Relaxed surfaces of YPt2Zn9 (I41/amd)

Miller indices refer to the conventional cell with roughly a = 10.5 Å, c = 6.8 Å. A slab's termination, or an adsorbate's site, needn't be the most stable one. Unless it was free, the lattice is the bulk crystal's, which may come from another functional.

A (110) slab (16 Pt, 8 Y and 72 Zn atoms), relaxed in r2SCAN with the first 44 atoms held:
96
Lattice="6.841 0 0 0 14.7848 0 0 0 30.0848" pbc="T T F"
Zn 1.204 4.277 11.983
Zn 0.506 6.812 11.983
Zn 4.624 11.669 11.983
Zn 3.927 14.204 11.983
Zn 5.637 4.908 12.614
Zn 2.914 6.181 12.614
Zn 2.217 12.3 12.614
Zn 6.335 13.573 12.614
Pt 1.71 0 13.194
Pt 3.421 3.696 13.194
Pt 5.131 7.392 13.194
Pt 0 11.089 13.194
Zn 3.927 1.212 13.775
Zn 1.204 2.484 13.775
Zn 0.506 8.604 13.775
Zn 4.624 9.877 13.775
Zn 6.335 0.581 14.406
Zn 5.637 3.115 14.406
Zn 2.914 7.973 14.406
Zn 2.217 10.508 14.406
Y 0.855 5.544 15.042
Zn 4.276 5.544 15.042
Zn 0.855 12.937 15.042
Y 4.276 12.937 15.042
Zn 2.217 0.581 15.679
Zn 2.914 3.115 15.679
Zn 5.637 7.973 15.679
Zn 6.335 10.508 15.679
Zn 4.624 1.212 16.31
Zn 0.506 2.484 16.31
Zn 1.204 8.604 16.31
Zn 3.927 9.877 16.31
Pt 0 0 16.89
Pt 5.131 3.696 16.89
Pt 3.421 7.392 16.89
Pt 1.71 11.089 16.89
Zn 2.914 4.908 17.471
Zn 5.637 6.181 17.471
Zn 6.335 12.3 17.471
Zn 2.217 13.573 17.471
Zn 0.506 4.277 18.102
Zn 1.204 6.812 18.102
Zn 3.927 11.669 18.102
Zn 4.624 14.204 18.102
Zn 4.276 12.937 7.83
Zn 5.532 0.509 8.107
Zn 3.019 10.58 8.107
Y 0.855 12.937 8.078
Zn 1.142 1.145 8.507
Zn 0.568 9.944 8.507
Zn 6.151 2.931 8.608
Zn 2.401 8.157 8.608
Zn 3.708 2.342 8.832
Zn 4.843 8.746 8.832
Pt 5.327 11.173 9.276
Pt 3.224 14.701 9.276
Pt 1.547 3.397 9.672
Pt 0.163 7.691 9.672
Zn 6.428 5.094 9.95
Zn 2.123 5.995 9.95
Zn 2.986 12.195 10.133
Zn 5.565 13.678 10.133
Zn 3.925 4.265 10.553
Zn 4.626 6.824 10.553
Zn 0.515 11.619 10.736
Zn 1.196 14.254 10.736
Zn 2.629 1.778 11.418
Zn 5.923 9.311 11.418
Y 6.004 1.85 11.523
Y 2.547 9.238 11.523
Y 2.584 1.846 18.562
Y 5.968 9.243 18.562
Zn 6.049 1.919 18.667
Zn 2.502 9.17 18.667
Zn 4.616 4.227 19.349
Zn 3.935 6.862 19.349
Zn 1.205 11.657 19.532
Zn 0.505 14.216 19.532
Zn 2.145 4.803 19.951
Zn 6.407 6.286 19.951
Zn 5.544 12.486 20.134
Zn 3.007 13.387 20.134
Pt 4.968 0.299 20.413
Pt 3.583 10.79 20.413
Pt 6.644 3.78 20.809
Pt 1.907 7.308 20.809
Zn 0.287 1.354 21.253
Zn 1.423 9.735 21.253
Zn 2.73 0.765 21.477
Zn 5.821 10.324 21.477
Zn 4.563 2.551 21.578
Zn 3.989 8.537 21.578
Zn 2.112 3.187 21.978
Y 4.276 5.544 22.007
Zn 6.439 7.901 21.978
Zn 0.855 5.544 22.255

A (110) slab (8 Pt, 4 Y and 36 Zn atoms), relaxed in r2SCAN with the first 20 atoms held:
48
Lattice="6.841 0 0 3.4205 7.3924 0 0 0 29.4484" pbc="T T F"
Zn 8.045 4.277 11.983
Zn 7.347 6.812 11.983
Zn 5.637 4.908 12.614
Zn 2.914 6.181 12.614
Pt 1.71 0 13.194
Pt 3.421 3.696 13.194
Zn 3.927 1.212 13.775
Zn 1.204 2.484 13.775
Zn 6.335 0.581 14.406
Zn 5.637 3.115 14.406
Zn 4.276 5.544 15.042
Y 7.696 5.544 15.042
Zn 2.217 0.581 15.679
Zn 2.914 3.115 15.679
Zn 4.624 1.212 16.31
Zn 7.347 2.484 16.31
Pt 0 0 16.89
Pt 5.131 3.696 16.89
Zn 2.914 4.908 17.471
Zn 5.637 6.181 17.471
Zn 7.696 5.544 7.984
Y 4.276 5.544 8.114
Zn 5.659 0.577 8.227
Zn 6.313 3.119 8.227
Zn 1.251 1.256 8.612
Zn 3.88 2.44 8.612
Pt 3.352 0.058 9.409
Pt 1.779 3.638 9.409
Zn 6.372 4.861 10.151
Zn 9.02 6.228 10.151
Zn 3.914 4.203 10.723
Zn 4.637 6.885 10.723
Zn 2.565 1.848 11.348
Y 5.986 1.848 11.49
Zn 7.369 4.304 18.031
Zn 8.023 6.784 18.031
Y 2.565 1.848 18.567
Zn 5.986 1.848 18.584
Zn 4.627 4.308 19.446
Zn 3.924 6.781 19.446
Zn 8.967 5.048 20.114
Zn 6.426 6.04 20.114
Pt 5.049 0.222 20.399
Pt 6.923 3.475 20.399
Zn 7.233 1.122 21.342
Zn 4.739 2.574 21.342
Zn 2.916 0.664 21.642
Zn 2.215 3.032 21.642

A (210) slab (20 Pt, 10 Y and 90 Zn atoms), relaxed in r2SCAN with the first 34 atoms held:
120
Lattice="6.841 0 0 0 23.3768 0 0 0 26.9884" pbc="T T F"
Zn 1.204 0.966 11.391
Zn 2.217 12.654 11.391
Zn 3.927 4.441 12.122
Zn 6.335 16.129 12.122
Pt 3.421 0 12.325
Pt 0 11.688 12.325
Zn 0.506 7.248 12.528
Zn 2.914 18.936 12.528
Zn 1.204 4.843 13.33
Zn 2.914 6.849 13.326
Zn 4.624 10.722 13.259
Zn 2.217 16.532 13.33
Zn 0.506 18.537 13.326
Zn 5.637 22.411 13.259
Zn 2.565 2.338 13.494
Y 5.986 2.338 13.494
Pt 5.131 8.182 13.494
Zn 0.855 14.026 13.494
Y 4.276 14.026 13.494
Pt 5.131 19.87 13.494
Zn 5.637 5.641 13.729
Zn 0.506 9.515 13.662
Zn 2.217 11.521 13.659
Zn 4.624 17.33 13.729
Zn 2.914 21.203 13.662
Zn 1.204 23.209 13.659
Zn 2.914 9.116 14.46
Zn 0.506 20.804 14.46
Pt 3.421 4.675 14.663
Pt 0 16.364 14.663
Zn 3.927 0.235 14.866
Zn 6.335 11.923 14.866
Zn 1.204 3.709 15.597
Zn 2.217 15.398 15.597
Pt 6.578 2.676 8.034
Zn 0.625 21.138 8.242
Zn 2.772 9.499 8.307
Zn 4.625 1.145 8.444
Zn 2.202 7.031 8.5
Zn 1.249 18.675 8.519
Zn 4.63 7.773 8.732
Zn 0.304 8.937 8.673
Zn 5.575 12.853 8.678
Zn 5.622 19.443 8.719
Zn 3.093 20.66 8.685
Zn 2.176 2.194 8.838
Zn 1.135 4.646 8.802
Zn 0.387 0.249 8.852
Zn 3.028 11.948 8.932
Zn 1.216 13.829 8.95
Y 4.537 4.643 9.035
Zn 2.365 16.317 8.962
Pt 5.251 21.994 9.104
Pt 5.013 10.298 9.171
Y 5.96 16.377 9.152
Zn 0.583 11.31 9.579
Zn 2.867 23.067 9.608
Pt 6.716 6.684 9.689
Zn 3.777 14.258 9.81
Pt 3.554 18.438 9.772
Zn 6.309 2.548 10.456
Zn 3.856 2.106 10.945
Zn 2.196 6.099 10.891
Zn 1.255 17.792 10.949
Zn 6.293 13.857 10.99
Zn 5.644 0.177 11.067
Zn 4.597 11.943 11.084
Pt 1.753 3.499 11.184
Pt 1.672 15.147 11.232
Zn 4.243 20.971 11.245
Zn 4.665 6.867 11.287
Zn 6.059 9.277 11.269
Zn 5.608 18.551 11.313
Y 0.824 21.083 11.313
Zn 6.399 4.853 11.439
Y 2.638 9.372 11.361
Zn 3.904 16.396 11.352
Zn 6.399 23.199 15.55
Zn 3.904 11.656 15.636
Y 2.638 18.68 15.627
Y 0.824 6.97 15.675
Zn 4.243 7.082 15.744
Zn 5.608 9.501 15.675
Zn 6.059 18.775 15.719
Zn 4.665 21.186 15.702
Pt 1.753 1.176 15.805
Pt 1.672 12.905 15.757
Zn 5.644 4.499 15.921
Zn 4.597 16.109 15.905
Zn 3.856 2.569 16.043
Zn 1.255 10.26 16.039
Zn 6.293 14.195 15.998
Zn 2.196 21.953 16.097
Zn 6.309 2.128 16.533
Pt 3.554 9.614 17.217
Zn 3.777 13.794 17.178
Pt 6.716 21.368 17.3
Zn 2.867 4.985 17.38
Zn 0.583 16.742 17.409
Y 5.96 11.676 17.836
Pt 5.013 17.754 17.818
Pt 5.251 6.058 17.884
Y 4.537 0.033 17.954
Zn 2.365 11.735 18.026
Zn 1.216 14.223 18.039
Zn 0.387 4.426 18.136
Zn 3.028 16.104 18.057
Zn 1.135 0.029 18.186
Zn 2.176 2.481 18.151
Zn 3.093 7.393 18.303
Zn 5.622 8.609 18.269
Zn 5.575 15.199 18.31
Zn 0.304 19.115 18.316
Zn 4.63 20.28 18.257
Zn 4.625 3.531 18.545
Zn 1.249 9.378 18.469
Zn 2.202 21.022 18.489
Zn 0.625 6.914 18.747
Zn 2.772 18.553 18.682
Pt 6.578 2 18.954

A (310) slab (16 Pt, 8 Y and 72 Zn atoms), relaxed in r2SCAN with the first 32 atoms held:
96
Lattice="6.841 0 0 3.4205 16.5299 0 0 0 28.5215" pbc="T T F"
Zn 1.204 4.936 12.09
Zn 5.637 5.783 12.372
Zn 2.565 2.479 12.607
Y 5.986 2.479 12.607
Zn 2.914 9.326 12.604
Zn 6.335 12.163 12.609
Zn 9.058 15.706 12.841
Zn 1.204 0.022 13.124
Pt 3.421 4.959 13.433
Pt 8.551 13.224 13.433
Zn 6.335 14.567 13.411
Zn 3.927 11.88 13.456
Zn 5.637 9.895 13.743
Zn 8.045 10.742 14.025
Zn 3.927 0.592 14.262
Zn 4.276 7.438 14.26
Y 7.696 7.438 14.26
Zn 3.927 14.285 14.257
Zn 1.204 4.135 14.494
Zn 5.637 4.981 14.777
Zn 6.335 0.309 15.109
Pt 1.71 1.653 15.086
Zn 3.927 2.997 15.064
Pt 3.421 9.918 15.086
Zn 8.045 14.854 15.396
Zn 5.637 15.701 15.678
Zn 6.335 2.714 15.91
Zn 2.914 5.551 15.915
Zn 2.565 12.397 15.913
Y 5.986 12.397 15.913
Zn 5.637 9.094 16.147
Zn 8.045 9.94 16.43
Zn 4.708 0.54 8.105
Zn 4.127 13.771 8.081
Zn 2.234 1.518 8.353
Zn 3.807 16.28 8.395
Zn 6.6 13.226 8.465
Zn 4.692 11.361 8.6
Pt 7.105 7.021 8.782
Zn 9.115 12.088 8.75
Pt 8.722 14.629 8.901
Zn 6.503 2.187 9.109
Zn 6.259 15.636 9.129
Zn 2.273 5.658 9.321
Zn 5.704 9.064 9.281
Y 2.323 9.072 9.505
Zn 4.68 6.703 9.626
Pt 7.003 11.177 9.84
Zn 6.437 4.684 9.911
Zn 4.037 2.084 10.095
Pt 1.718 3.273 10.212
Zn 5.684 0.075 10.541
Zn 1.243 0.779 10.737
Zn 3.98 4.457 10.841
Zn 4.657 10.813 11.129
Zn 7.586 13.983 11.088
Y 4.186 14.109 11.135
Zn 7.366 7.22 11.21
Zn 9.026 11.615 11.423
Pt 3.433 0 11.696
Zn 2.977 6.869 11.783
Pt 5.093 8.274 11.81
Zn 7.287 9.652 11.86
Zn 7.313 5.36 16.673
Pt 5.085 6.653 16.722
Zn 2.869 7.978 16.767
Pt 3.421 14.902 16.85
Zn 2.155 3.291 17.077
Y 4.213 0.793 17.351
Zn 0.794 0.872 17.426
Zn 4.722 4.11 17.359
Zn 3.888 10.425 17.541
Zn 7.269 7.749 17.66
Zn 8.097 14.072 17.864
Zn 5.709 14.807 17.999
Zn 6.328 10.401 18.321
Pt 8.622 11.618 18.31
Zn 4.022 12.882 18.339
Pt 7.049 3.878 18.735
Zn 4.493 8.14 18.856
Y 2.497 5.745 18.963
Zn 2.152 8.982 19.218
Zn 5.925 6.07 19.344
Zn 6.486 12.715 19.543
Zn 9.689 15.721 19.484
Pt 1.884 0.197 19.643
Zn 2.296 2.744 19.694
Zn 6.629 1.685 19.908
Zn 4.738 3.558 19.858
Pt 6.617 8.545 20.07
Zn 7.257 15.103 20.16
Zn 4.158 1.094 20.374
Zn 9.089 13.249 20.393
Y 4.315 10.746 20.468
Zn 4.693 14.269 20.5
Zn 7.81 10.75 20.646

A (101) slab (16 Pt, 8 Y and 72 Zn atoms), relaxed in r2SCAN with the first 32 atoms held:
96
Lattice="8.1454 0 0 -2.8728 16.0355 0 0 0 26.7487" pbc="T T F"
Zn -0.118 3.507 11.943
Zn -1.555 11.525 11.943
Zn 1.031 0.893 11.991
Zn 2.658 2.837 11.991
Zn -0.405 8.91 11.991
Zn 1.221 10.854 11.991
Zn 5.251 3.004 12.389
Zn -0.112 6.328 12.389
Zn 3.815 11.021 12.389
Zn -1.549 14.346 12.389
Zn 3.96 5.257 12.838
Zn 5.587 7.201 12.838
Zn 2.524 13.275 12.838
Zn 4.151 15.219 12.838
Y 3.954 0.099 13.374
Y 2.518 8.117 13.374
Zn 6.878 1.642 13.777
Zn 1.514 4.967 13.777
Zn 5.442 9.66 13.777
Zn 0.078 12.985 13.777
Pt 1.2 2.404 14.09
Pt -0.236 10.422 14.09
Zn 3.667 3.165 14.403
Zn -0.551 7.859 14.403
Zn 2.231 11.183 14.403
Zn -1.987 15.876 14.403
Y 6.591 4.709 14.805
Y 5.154 12.727 14.805
Zn 3.522 5.624 15.342
Zn 5.149 7.568 15.342
Zn 2.085 13.642 15.342
Zn 3.712 15.586 15.342
Zn 4.366 2.659 8.017
Zn -1.243 15.266 8.034
Zn 0.474 7.235 8.086
Zn 2.935 10.215 8.118
Y 5.241 5.848 8.162
Pt 3.872 0.218 8.459
Zn 2.241 5.259 8.487
Pt 2.937 7.719 8.479
Zn 5.2 8.912 8.549
Zn 6.31 0.815 8.564
Zn 0.821 13.719 8.59
Y 1.358 2.21 9.326
Y -0.083 10.341 9.349
Zn 6.427 3.235 9.484
Zn -0.103 5.107 9.469
Zn 4.962 11.27 9.481
Zn -1.612 13.151 9.517
Zn 2.517 12.146 9.87
Zn 5.157 15.39 9.876
Zn -1.293 7.53 9.98
Zn 3.88 4.046 10.1
Zn 1.262 7.592 10.532
Zn 4.267 1.489 10.58
Zn 2.855 9.482 10.555
Zn 2.48 14.941 10.591
Zn -0.26 15.573 10.581
Zn 3.904 6.982 10.767
Pt 6.778 1.241 11.137
Pt 5.953 5.285 11.067
Pt 0.462 13.155 11.129
Pt 1.85 5.171 11.181
Pt 5.332 9.289 11.188
Pt 4.531 13.226 11.18
Zn 1.094 6.502 15.732
Zn 3.889 9.788 15.729
Zn 5.265 1.822 15.784
Zn -0.355 14.527 15.755
Zn 2.598 1.237 16.041
Zn -0.355 2.024 16.119
Zn 1.373 3.962 16.12
Zn 1.154 9.328 16.138
Zn -1.564 9.806 16.257
Zn -0.021 11.865 16.272
Pt -1.035 7.267 16.951
Pt 2.567 11.71 16.956
Pt 1.747 15.608 16.998
Pt 3.759 3.525 17.106
Pt 3.103 7.563 17.051
Pt -2.344 15.777 17.079
Zn 5.107 5.735 17.519
Zn 3.851 13.95 17.476
Zn 5.002 11.349 17.671
Zn -1.632 13.386 17.762
Zn 6.206 3.233 18.037
Zn -0.232 5.083 18.067
Zn 5.267 8.564 18.055
Zn 1.028 13.355 18.084
Zn 6.626 0.703 18.181
Zn 2.359 5.313 18.204
Zn 0.964 7.504 18.37
Zn 2.902 9.703 18.358
Zn 4.192 1.539 18.613
Y 1.2 2.349 18.575
Zn -0.302 15.564 18.57

A (110) slab (16 Pt, 8 Y and 72 Zn atoms), relaxed in RPBE with the first 52 atoms held:
96
Lattice="6.978 0 0 0 15.1461 0 0 0 30.4461" pbc="T T F"
Zn 0.872 5.68 11.437
Y 4.361 5.68 11.437
Y 0.872 13.253 11.437
Zn 4.361 13.253 11.437
Zn 5.747 0.584 12.081
Zn 6.464 3.202 12.081
Zn 2.258 8.157 12.081
Zn 2.975 10.775 12.081
Zn 1.231 1.248 12.746
Zn 4.003 2.538 12.746
Zn 4.72 8.821 12.746
Zn 0.514 10.111 12.746
Pt 3.489 0 13.33
Pt 1.745 3.787 13.33
Pt 0 7.573 13.33
Pt 5.234 11.36 13.33
Zn 6.464 5.035 13.914
Zn 2.258 6.325 13.914
Zn 2.975 12.608 13.914
Zn 5.747 13.898 13.914
Zn 4.003 4.371 14.578
Zn 4.72 6.989 14.578
Zn 0.514 11.944 14.578
Zn 1.231 14.562 14.578
Zn 2.617 1.893 15.223
Y 6.106 1.893 15.223
Y 2.617 9.466 15.223
Zn 6.106 9.466 15.223
Zn 1.231 4.371 15.868
Zn 0.514 6.989 15.868
Zn 4.72 11.944 15.868
Zn 4.003 14.562 15.868
Zn 5.747 5.035 16.532
Zn 2.975 6.325 16.532
Zn 2.258 12.608 16.532
Zn 6.464 13.898 16.532
Pt 1.745 0 17.116
Pt 3.489 3.787 17.116
Pt 5.234 7.573 17.116
Pt 0 11.36 17.116
Zn 4.003 1.248 17.701
Zn 1.231 2.538 17.701
Zn 0.514 8.821 17.701
Zn 4.72 10.111 17.701
Zn 6.464 0.584 18.365
Zn 5.747 3.202 18.365
Zn 2.975 8.157 18.365
Zn 2.258 10.775 18.365
Y 0.872 5.68 19.01
Zn 4.361 5.68 19.01
Zn 0.872 13.253 19.01
Y 4.361 13.253 19.01
Zn 2.617 9.466 7.704
Zn 3.875 7.075 8.035
Zn 1.358 11.857 8.035
Y 6.106 9.466 8.129
Zn 4.492 4.552 8.511
Zn 6.392 6.405 8.482
Zn 5.819 12.528 8.482
Zn 0.741 14.381 8.511
Zn 1.98 5.208 8.837
Zn 3.253 13.724 8.837
Pt 1.51 7.721 9.224
Pt 3.724 11.212 9.224
Pt 6.734 4.085 9.683
Pt 5.477 14.847 9.683
Zn 0.44 1.46 9.934
Zn 4.793 2.326 9.934
Zn 3.915 8.694 10.177
Zn 1.319 10.239 10.177
Zn 3.002 0.56 10.63
Zn 2.232 3.227 10.63
Zn 6.47 8.092 10.816
Zn 5.742 10.841 10.816
Zn 2.253 0.519 19.63
Zn 2.981 3.267 19.63
Zn 5.721 8.133 19.816
Zn 6.491 10.8 19.816
Zn 4.808 1.121 20.269
Zn 0.426 2.665 20.269
Zn 1.304 9.033 20.512
Zn 3.929 9.899 20.512
Pt 3.245 7.274 20.763
Pt 1.988 11.658 20.763
Pt 0.235 0.148 21.222
Pt 4.999 3.639 21.222
Zn 5.469 6.151 21.609
Zn 6.742 12.781 21.609
Zn 1.003 6.808 21.935
Zn 4.23 12.125 21.935
Zn 2.903 4.955 21.964
Zn 2.33 13.978 21.964
Y 2.617 1.893 22.317
Zn 0.386 4.284 22.411
Zn 4.847 14.648 22.411
Zn 6.106 1.893 22.742

A (110) slab with Cl added as an adsorbate (1 Cl, 16 Pt, 8 Y and 72 Zn atoms), relaxed in RPBE with the first 50 atoms held:
97
Lattice="6.978 0 0 0 15.1461 0 0 0 30.4461" pbc="T T F"
Zn 2.617 9.466 6.454
Zn 3.875 7.075 6.785
Zn 1.358 11.857 6.785
Y 6.106 9.466 6.879
Zn 6.392 6.405 7.232
Zn 5.819 12.528 7.232
Zn 4.492 4.552 7.261
Zn 0.741 14.381 7.261
Zn 1.98 5.208 7.587
Zn 3.253 13.724 7.587
Pt 1.51 7.721 7.974
Pt 3.724 11.212 7.974
Pt 6.734 4.085 8.433
Pt 5.477 14.847 8.433
Zn 0.44 1.46 8.684
Zn 4.793 2.326 8.684
Zn 3.915 8.694 8.927
Zn 1.319 10.239 8.927
Zn 3.002 0.56 9.38
Zn 2.232 3.227 9.38
Zn 6.47 8.092 9.566
Zn 5.742 10.841 9.566
Zn 0.872 5.68 10.187
Y 4.361 5.68 10.187
Y 0.872 13.253 10.187
Zn 4.361 13.253 10.187
Zn 5.747 0.584 10.831
Zn 6.464 3.202 10.831
Zn 2.258 8.157 10.831
Zn 2.975 10.775 10.831
Zn 1.231 1.248 11.496
Zn 4.003 2.538 11.496
Zn 4.72 8.821 11.496
Zn 0.514 10.111 11.496
Pt 3.489 0 12.08
Pt 1.745 3.787 12.08
Pt 0 7.573 12.08
Pt 5.234 11.36 12.08
Zn 6.464 5.035 12.664
Zn 2.258 6.325 12.664
Zn 2.975 12.608 12.664
Zn 5.747 13.898 12.664
Zn 4.003 4.371 13.328
Zn 4.72 6.989 13.328
Zn 0.514 11.944 13.328
Zn 1.231 14.562 13.328
Zn 2.617 1.893 13.973
Y 6.106 1.893 13.973
Y 2.617 9.466 13.973
Zn 6.106 9.466 13.973
Zn 1.282 4.365 14.592
Zn 0.527 7.015 14.616
Zn 4.708 11.918 14.616
Zn 3.952 14.568 14.591
Zn 3.076 6.253 15.221
Zn 2.161 12.679 15.22
Zn 5.784 4.891 15.289
Zn 6.429 14.042 15.289
Pt 1.715 0.144 15.84
Pt 3.521 3.642 15.839
Pt 5.364 7.398 16.093
Pt 6.854 11.534 16.087
Zn 0.441 8.957 16.446
Zn 4.798 9.977 16.444
Zn 4.086 1.161 16.519
Zn 1.149 2.623 16.517
Zn 2.923 8.184 16.892
Zn 2.314 10.75 16.894
Zn 6.565 0.579 17.377
Zn 5.652 3.205 17.372
Y 0.89 5.735 17.477
Y 4.344 13.202 17.479
Zn 4.335 5.538 17.676
Zn 0.898 13.395 17.676
Zn 2.285 0.547 18.395
Zn 2.952 3.236 18.391
Zn 5.781 8.117 18.696
Zn 6.445 10.829 18.692
Zn 4.775 1.071 19.134
Zn 0.462 2.709 19.132
Zn 1.333 9.136 19.218
Zn 3.914 9.81 19.209
Pt 3.143 7.237 19.293
Pt 2.107 11.708 19.294
Pt 0.352 0.178 20.078
Pt 4.893 3.614 20.059
Zn 5.261 6.155 20.383
Zn 0.842 6.858 20.431
Zn 4.404 12.09 20.437
Zn 6.963 12.785 20.389
Zn 2.721 4.967 20.548
Zn 2.531 13.978 20.555
Zn 0.208 4.422 21.128
Zn 5.037 14.525 21.155
Y 2.62 1.896 21.388
Zn 6.115 1.907 21.505
Cl 2.593 1.899 23.86

A (110) slab with OH added as an adsorbate (1 H, 1 O, 16 Pt, 8 Y and 72 Zn atoms), relaxed in RPBE with the first 50 atoms held:
98
Lattice="6.978 0 0 0 15.1461 0 0 0 30.4461" pbc="T T F"
Zn 2.617 9.466 6.454
Zn 3.875 7.075 6.785
Zn 1.358 11.857 6.785
Y 6.106 9.466 6.879
Zn 6.392 6.405 7.232
Zn 5.819 12.528 7.232
Zn 4.492 4.552 7.261
Zn 0.741 14.381 7.261
Zn 1.98 5.208 7.587
Zn 3.253 13.724 7.587
Pt 1.51 7.721 7.974
Pt 3.724 11.212 7.974
Pt 6.734 4.085 8.433
Pt 5.477 14.847 8.433
Zn 0.44 1.46 8.684
Zn 4.793 2.326 8.684
Zn 3.915 8.694 8.927
Zn 1.319 10.239 8.927
Zn 3.002 0.56 9.38
Zn 2.232 3.227 9.38
Zn 6.47 8.092 9.566
Zn 5.742 10.841 9.566
Zn 0.872 5.68 10.187
Y 4.361 5.68 10.187
Y 0.872 13.253 10.187
Zn 4.361 13.253 10.187
Zn 5.747 0.584 10.831
Zn 6.464 3.202 10.831
Zn 2.258 8.157 10.831
Zn 2.975 10.775 10.831
Zn 1.231 1.248 11.496
Zn 4.003 2.538 11.496
Zn 4.72 8.821 11.496
Zn 0.514 10.111 11.496
Pt 3.489 0 12.08
Pt 1.745 3.787 12.08
Pt 0 7.573 12.08
Pt 5.234 11.36 12.08
Zn 6.464 5.035 12.664
Zn 2.258 6.325 12.664
Zn 2.975 12.608 12.664
Zn 5.747 13.898 12.664
Zn 4.003 4.371 13.328
Zn 4.72 6.989 13.328
Zn 0.514 11.944 13.328
Zn 1.231 14.562 13.328
Zn 2.617 1.893 13.973
Y 6.106 1.893 13.973
Y 2.617 9.466 13.973
Zn 6.106 9.466 13.973
Zn 1.281 4.365 14.591
Zn 0.525 7.017 14.617
Zn 4.71 11.916 14.617
Zn 3.952 14.567 14.591
Zn 3.075 6.254 15.221
Zn 2.156 12.679 15.222
Zn 5.783 4.891 15.288
Zn 6.43 14.042 15.288
Pt 1.715 0.143 15.839
Pt 3.52 3.643 15.838
Pt 5.361 7.396 16.094
Pt 6.846 11.541 16.104
Zn 0.436 8.961 16.441
Zn 4.795 9.974 16.444
Zn 4.085 1.163 16.517
Zn 1.15 2.624 16.516
Zn 2.918 8.183 16.892
Zn 2.312 10.75 16.892
Zn 6.563 0.584 17.369
Zn 5.65 3.205 17.374
Y 0.89 5.732 17.475
Y 4.344 13.201 17.475
Zn 4.335 5.536 17.678
Zn 0.898 13.4 17.686
Zn 2.284 0.557 18.395
Zn 2.949 3.236 18.393
Zn 5.773 8.106 18.697
Zn 6.43 10.817 18.7
Zn 4.773 1.075 19.132
Zn 0.466 2.705 19.132
Zn 1.322 9.127 19.214
Zn 3.903 9.797 19.213
Pt 3.129 7.229 19.292
Pt 2.096 11.695 19.293
Pt 0.342 0.155 20.052
Pt 4.883 3.611 20.069
Zn 5.247 6.151 20.389
Zn 0.829 6.849 20.434
Zn 4.397 12.073 20.43
Zn 6.96 12.766 20.397
Zn 2.702 4.957 20.542
Zn 2.525 13.97 20.539
Zn 0.195 4.414 21.132
Zn 5.033 14.508 21.127
Y 2.626 1.895 21.463
Zn 6.117 1.887 21.479
O 2.682 1.899 23.468
H 2.702 1.885 24.43

A (110) slab with OH added as an adsorbate (1 H, 1 O, 16 Pt, 8 Y and 72 Zn atoms), relaxed in RPBE with the first 50 atoms held:
98
Lattice="6.978 0 0 0 15.1461 0 0 0 30.4461" pbc="T T F"
Zn 2.617 9.466 6.454
Zn 3.875 7.075 6.785
Zn 1.358 11.857 6.785
Y 6.106 9.466 6.879
Zn 6.392 6.405 7.232
Zn 5.819 12.528 7.232
Zn 4.492 4.552 7.261
Zn 0.741 14.381 7.261
Zn 1.98 5.208 7.587
Zn 3.253 13.724 7.587
Pt 1.51 7.721 7.974
Pt 3.724 11.212 7.974
Pt 6.734 4.085 8.433
Pt 5.477 14.847 8.433
Zn 0.44 1.46 8.684
Zn 4.793 2.326 8.684
Zn 3.915 8.694 8.927
Zn 1.319 10.239 8.927
Zn 3.002 0.56 9.38
Zn 2.232 3.227 9.38
Zn 6.47 8.092 9.566
Zn 5.742 10.841 9.566
Zn 0.872 5.68 10.187
Y 4.361 5.68 10.187
Y 0.872 13.253 10.187
Zn 4.361 13.253 10.187
Zn 5.747 0.584 10.831
Zn 6.464 3.202 10.831
Zn 2.258 8.157 10.831
Zn 2.975 10.775 10.831
Zn 1.231 1.248 11.496
Zn 4.003 2.538 11.496
Zn 4.72 8.821 11.496
Zn 0.514 10.111 11.496
Pt 3.489 0 12.08
Pt 1.745 3.787 12.08
Pt 0 7.573 12.08
Pt 5.234 11.36 12.08
Zn 6.464 5.035 12.664
Zn 2.258 6.325 12.664
Zn 2.975 12.608 12.664
Zn 5.747 13.898 12.664
Zn 4.003 4.371 13.328
Zn 4.72 6.989 13.328
Zn 0.514 11.944 13.328
Zn 1.231 14.562 13.328
Zn 2.617 1.893 13.973
Y 6.106 1.893 13.973
Y 2.617 9.466 13.973
Zn 6.106 9.466 13.973
Zn 1.285 4.361 14.595
Zn 0.526 7.006 14.618
Zn 4.705 11.918 14.609
Zn 3.96 14.582 14.596
Zn 3.082 6.246 15.233
Zn 2.185 12.665 15.196
Zn 5.78 4.898 15.275
Zn 6.431 14.034 15.295
Pt 3.523 3.632 15.839
Pt 1.729 0.118 15.87
Pt 6.878 11.48 16.004
Pt 5.367 7.396 16.101
Zn 1.164 2.593 16.511
Zn 0.463 8.928 16.457
Zn 4.81 9.977 16.45
Zn 4.075 1.149 16.566
Zn 2.936 8.181 16.894
Zn 2.326 10.75 16.9
Zn 5.68 3.173 17.309
Zn 6.564 0.526 17.426
Y 0.889 5.715 17.486
Y 4.323 13.202 17.473
Zn 0.928 13.337 17.596
Zn 4.365 5.53 17.691
Zn 2.965 3.238 18.394
Zn 2.209 0.567 18.463
Zn 5.847 8.187 18.688
Zn 6.513 10.902 18.668
Zn 0.463 2.738 19.124
Zn 4.806 1.123 19.174
Zn 1.404 9.188 19.181
Zn 3.975 9.872 19.215
Pt 3.248 7.301 19.298
Pt 2.179 11.781 19.292
Pt 5.003 3.724 19.937
Zn 0.057 12.937 20.296
Pt 0.375 0.386 20.356
Zn 5.375 6.228 20.378
Zn 0.947 6.911 20.413
Zn 4.468 12.138 20.436
Zn 2.812 5.027 20.531
Zn 2.54 14.058 20.592
Zn 0.323 4.448 21.14
Zn 5.081 14.535 21.121
Y 2.728 2.017 21.351
Zn 5.973 2.092 21.706
O 4.116 1.877 22.996
H 4.267 1.288 23.749
